Relaxed surfaces of NiGa2 (Fm-3m)

Miller indices refer to the conventional cell with roughly a = 5.7 Å. A slab's termination, or an adsorbate's site, needn't be the most stable one. Unless it was free, the lattice is the bulk crystal's, which may come from another functional.

A (111) slab (10 Ga and 5 Ni atoms), relaxed in PBEsol:
15
Lattice="3.9689 0 0 -1.9844 3.4371 0 0 0 28.5626" pbc="T T F"
Ga 1.984 1.146 7.218
Ni 0 0 7.858
Ga 0 2.291 8.611
Ga 0 0 10.275
Ni 0 2.291 11.037
Ga 1.984 1.146 11.865
Ga 0 2.291 13.478
Ni 1.984 1.146 14.281
Ga 0 0 15.085
Ga 1.984 1.146 16.698
Ni 0 0 17.526
Ga 0 2.291 18.288
Ga 0 0 19.951
Ni 0 2.291 20.705
Ga 1.984 1.146 21.345

A (110) slab (16 Ga and 8 Ni atoms), relaxed in PBEsol:
24
Lattice="3.9689 0 0 0 5.6128 0 0 0 27.8711" pbc="T T F"
Ni 0 0 7.01
Ga 1.984 1.373 7.017
Ga 1.984 4.24 7.017
Ga 0 1.395 8.97
Ni 1.984 2.806 8.958
Ga 0 4.218 8.97
Ga 1.984 1.403 10.946
Ga 1.984 4.21 10.946
Ni 0 0 10.969
Ni 1.984 2.806 12.922
Ga 0 1.399 12.954
Ga 0 4.214 12.954
Ni 0 0 14.949
Ga 1.984 1.407 14.918
Ga 1.984 4.206 14.918
Ga 0 1.404 16.925
Ni 1.984 2.806 16.902
Ga 0 4.209 16.925
Ni 0 0 18.913
Ga 1.984 1.412 18.901
Ga 1.984 4.201 18.901
Ga 0 1.433 20.854
Ni 1.984 2.806 20.861
Ga 0 4.179 20.854

A (331) slab (20 Ga and 10 Ni atoms), relaxed in PBEsol:
30
Lattice="3.9689 0 0 1.9844 8.65 0 0 0 26.2129" pbc="T T F"
Ga 1.987 1.24 7.174
Ni 1.987 8.577 7.356
Ga 3.973 7.216 7.616
Ga 3.973 4.514 8.303
Ni 1.988 3.183 8.583
Ga 3.972 1.816 8.912
Ga 1.988 7.736 9.58
Ni 3.972 6.368 9.878
Ga 1.987 4.994 10.21
Ga 1.987 2.282 10.839
Ni 3.971 0.918 11.179
Ga 3.97 8.201 11.487
Ga 3.971 5.462 12.136
Ni 1.986 4.092 12.471
Ga 3.97 2.73 12.786
Ga 3.968 0.002 13.427
Ni 3.968 7.29 13.742
Ga 1.982 5.919 14.077
Ga 1.984 3.18 14.726
Ni 3.967 1.813 15.034
Ga 1.982 0.449 15.374
Ga 3.966 6.387 16.003
Ni 1.981 5.014 16.335
Ga 3.965 3.646 16.633
Ga 3.966 0.915 17.301
Ni 3.965 8.199 17.63
Ga 1.98 6.867 17.91
Ga 1.981 4.166 18.597
Ni 3.966 2.804 18.857
Ga 1.982 1.492 19.039

A (210) slab (40 Ga and 20 Ni atoms), relaxed in PBEsol:
60
Lattice="5.6128 0 0 0 12.5507 0 0 0 26.5307" pbc="T T F"
Ga 0.216 6.196 7.736
Ga 2.591 12.471 7.736
Ni 5.506 3.899 7.801
Ni 2.913 10.174 7.801
Ga 4.241 1.928 8.252
Ga 1.267 2.051 8.263
Ga 4.178 8.203 8.252
Ga 1.54 8.326 8.263
Ni 0.071 0.022 8.794
Ni 2.735 6.297 8.794
Ga 1.414 4.405 9.561
Ga 4.113 4.455 9.588
Ga 1.392 10.681 9.561
Ga 4.307 10.731 9.588
Ni 2.789 2.49 10.097
Ni 0.018 8.765 10.097
Ga 4.253 0.659 10.733
Ga 4.166 6.935 10.733
Ga 1.38 0.645 10.76
Ga 1.427 6.92 10.76
Ni 5.599 5.07 11.405
Ni 2.82 11.346 11.405
Ga 4.207 3.147 11.991
Ga 1.388 3.159 12.003
Ga 1.418 9.434 12.003
Ga 4.212 9.422 11.991
Ni 0.001 1.281 12.651
Ni 2.805 7.556 12.651
Ga 1.431 5.644 13.264
Ga 4.182 5.652 13.267
Ga 1.376 11.919 13.264
Ga 4.237 11.927 13.267
Ni 2.808 3.74 13.879
Ni 5.611 10.015 13.879
Ga 1.4 1.874 14.539
Ga 4.195 1.862 14.527
Ga 1.406 8.149 14.539
Ga 4.224 8.137 14.527
Ni 0.014 6.225 15.126
Ni 2.793 12.501 15.126
Ga 1.447 4.361 15.798
Ga 4.186 4.376 15.77
Ga 1.36 10.636 15.798
Ga 4.233 10.651 15.77
Ni 5.595 2.53 16.434
Ni 2.824 8.806 16.434
Ga 1.306 0.565 16.943
Ga 1.5 6.84 16.943
Ga 4.22 0.615 16.97
Ga 4.199 6.89 16.97
Ni 2.878 4.998 17.737
Ni 5.541 11.274 17.737
Ga 4.073 2.97 18.268
Ga 1.435 3.093 18.279
Ga 4.346 9.245 18.268
Ga 1.371 9.368 18.279
Ni 2.7 1.122 18.729
Ni 0.107 7.397 18.729
Ga 5.397 5.1 18.794
Ga 3.022 11.375 18.794
